Relaxed surfaces of NaVO3 (C2/c)

Miller indices refer to the conventional cell with roughly a = 10.5 Å, b = 9.4 Å, c = 5.9 Å, beta = 108.5°. A slab's termination, or an adsorbate's site, needn't be the most stable one. Unless it was free, the lattice is the bulk crystal's, which may come from another functional.

A (110) slab (8 Na, 24 O and 8 V atoms), relaxed in r2SCAN:
40
Lattice="5.8766 0 0 1.7818 6.8704 0 0 0 28.1584" pbc="T T F"
O 0.558 1.245 7.462
Na 7.354 6.014 7.839
O 6.45 3.894 8.028
V 0.626 2.361 8.635
O 5.434 6.8 8.805
Na 4.765 4.74 9.554
O 2.109 2.164 9.659
O 5.047 2.226 9.707
V 3.587 1.176 9.87
O 2.527 5.758 9.915
O 3.472 0.572 11.393
V 2.293 5.272 11.459
O 6.608 4.366 11.594
O 3.705 4.215 11.813
Na 1.464 1.803 12.079
O 2.289 6.571 12.473
V 5.24 4.145 12.751
O 5.43 2.657 13.399
Na 4.418 0.563 13.484
O 5.248 5.288 13.936
O 2.41 1.582 14.222
Na 3.241 6.307 14.674
O 2.229 4.214 14.759
V 2.419 2.726 15.407
O 5.37 0.3 15.686
Na 6.195 5.068 16.079
O 3.953 2.655 16.346
O 1.051 2.505 16.565
V 5.366 1.599 16.699
O 4.186 6.298 16.765
O 5.131 1.112 18.244
V 4.071 5.695 18.289
O 2.612 4.644 18.451
O 5.549 4.706 18.499
Na 2.893 2.13 18.604
O 2.224 0.071 19.354
V 7.033 4.509 19.524
O 1.209 2.976 20.13
Na 0.305 0.857 20.32
O 7.1 5.625 20.697

A (110) slab (8 Na, 24 O and 8 V atoms), relaxed in r2SCAN:
40
Lattice="5.8766 0 0 1.7818 6.8704 0 0 0 29.9787" pbc="T T F"
O 2.265 5.968 7.436
V 2.251 5.378 8.911
O 6.669 4.298 9.152
O 3.723 4.357 9.169
Na 1.298 1.935 9.693
O 2.24 6.667 9.989
V 5.19 4.203 10.144
O 5.245 2.704 10.828
Na 4.448 0.584 11.087
O 5.22 5.384 11.311
O 2.412 1.578 11.714
Na 3.222 6.293 12.122
O 2.281 4.192 12.316
V 2.415 2.692 12.94
O 5.366 0.244 13.19
Na 6.148 4.995 13.445
O 3.911 2.574 13.938
O 0.973 2.519 13.998
V 5.355 1.538 14.213
O 4.21 6.248 14.221
O 5.23 1.024 15.757
V 4.086 5.735 15.766
O 5.529 4.699 16.041
O 2.59 4.754 15.981
Na 3.293 2.277 16.534
O 2.293 0.158 16.789
V 7.026 4.581 17.039
O 1.282 3.081 17.663
Na 0.342 0.979 17.857
O 7.028 5.695 18.265
O 4.221 1.889 18.667
Na 4.992 6.689 18.891
O 4.196 4.568 19.151
V 4.25 3.069 19.835
O 1.324 0.606 19.99
Na 2.265 5.338 20.286
O 5.717 2.915 20.809
O 2.771 2.974 20.826
V 1.313 1.895 21.067
O 1.299 1.305 22.542

A (010) slab (12 Na, 36 O and 12 V atoms), relaxed in r2SCAN:
60
Lattice="5.8766 0 0 -2.3129 9.9966 0 0 0 28.9356" pbc="T T F"
O 2.169 3.661 7.536
O 4.333 6.336 7.536
Na 0.313 4.998 8.013
O 2.558 1.357 8.844
O -1.933 8.639 8.844
Na 4.407 0 8.964
V 2.491 2.994 8.977
V 4.011 7.003 8.977
O 4.087 3.601 9.635
O 2.415 6.396 9.635
O 1.094 3.536 10.006
O -0.469 6.461 10.006
Na 1.469 0 10.504
O 5.369 1.289 10.64
O 1.133 8.708 10.64
V -0.468 2.943 10.657
V 1.093 7.053 10.657
Na 3.251 4.998 11.827
O 2.417 1.405 12.126
O -1.792 8.592 12.126
O -0.711 3.515 12.17
O 1.337 6.482 12.17
Na 4.407 0 12.397
O 2.287 3.706 13.517
O 4.215 6.291 13.517
V 2.305 2.059 13.621
V -1.68 7.938 13.621
Na 0.313 4.998 13.654
O 0.815 1.461 14.437
O -0.19 8.536 14.437
O 3.753 1.461 14.499
O 2.748 8.536 14.499
V 5.243 2.059 15.315
Na 3.251 4.998 15.282
V 1.258 7.938 15.315
O -0.651 3.706 15.418
O 1.276 6.291 15.418
Na 1.469 0 16.539
O 5.356 1.405 16.809
O 2.227 3.515 16.766
O 4.275 6.482 16.766
O 1.146 8.592 16.809
Na 0.313 4.998 17.108
O 2.43 1.289 18.296
V 2.47 2.943 18.278
V 4.031 7.053 18.278
O -1.805 8.708 18.296
Na 4.407 0 18.431
O 4.032 3.536 18.929
O 2.47 6.461 18.929
O 1.148 3.601 19.301
O -0.523 6.396 19.301
Na 1.469 0 19.972
V -0.447 2.994 19.959
V 1.073 7.003 19.959
O 5.496 1.357 20.092
O 1.005 8.639 20.092
Na 3.251 4.998 20.923
O -0.769 3.661 21.4
O 1.394 6.336 21.4

A (20-1) slab (12 Na, 36 O and 12 V atoms), relaxed in r2SCAN:
60
Lattice="7.9981 0 0 -2.4418 7.6162 0 0 0 27.6498" pbc="T T F"
O -0.951 6.855 6.42
O 2.775 3.009 7.433
V -0.954 7.03 7.999
O 5.154 1.976 8.141
Na 0.91 4.109 8.072
V 3.565 2.091 8.513
Na 3.164 7.335 8.546
O 7.93 0.188 8.605
O 2.91 0.397 8.588
O -0.762 5.54 8.731
O 2.266 5.434 9.615
O 0.342 2.687 9.808
V -0.035 1.12 10.129
O 3.488 2.928 10.14
Na 6.28 3.884 10.131
Na 0.409 6.546 10.57
V 3.142 4.56 10.73
O 6.309 1.094 10.827
O 4.577 5.316 10.958
O 1.074 0.439 11.147
O -0.479 4.921 11.961
O 1.644 7.615 12.111
O 2.279 4.38 12.301
V 5.453 0.853 12.392
Na 2.378 1.627 12.688
Na 5.789 6.362 12.656
V 0.633 4.297 13.008
O 4.902 2.409 13.09
O 0.318 2.717 13.282
O 6.408 0.025 13.446
O -0.852 7.591 14.204
O 5.238 4.899 14.368
V 4.923 3.319 14.642
O 0.654 5.207 14.56
Na -0.233 1.254 14.994
Na 3.179 5.99 14.962
O 3.277 3.236 15.349
V 0.103 6.763 15.258
O 3.912 0.001 15.539
O 6.035 2.695 15.689
O 4.482 7.177 16.503
O 0.979 2.3 16.692
O -0.753 6.522 16.823
V 2.414 3.057 16.92
Na 5.147 1.07 17.08
Na -0.723 3.732 17.519
O 2.068 4.688 17.51
V 5.592 6.496 17.521
O 5.214 4.929 17.842
O 3.291 2.182 18.035
O 6.318 2.076 18.919
O -2.373 7.428 19.045
Na 2.392 0.281 19.104
V 1.991 5.525 19.137
O 2.646 7.219 19.062
O 0.402 5.64 19.508
Na 4.646 3.507 19.577
V 6.511 0.586 19.651
O 2.781 4.607 20.217
O 6.507 0.762 21.23
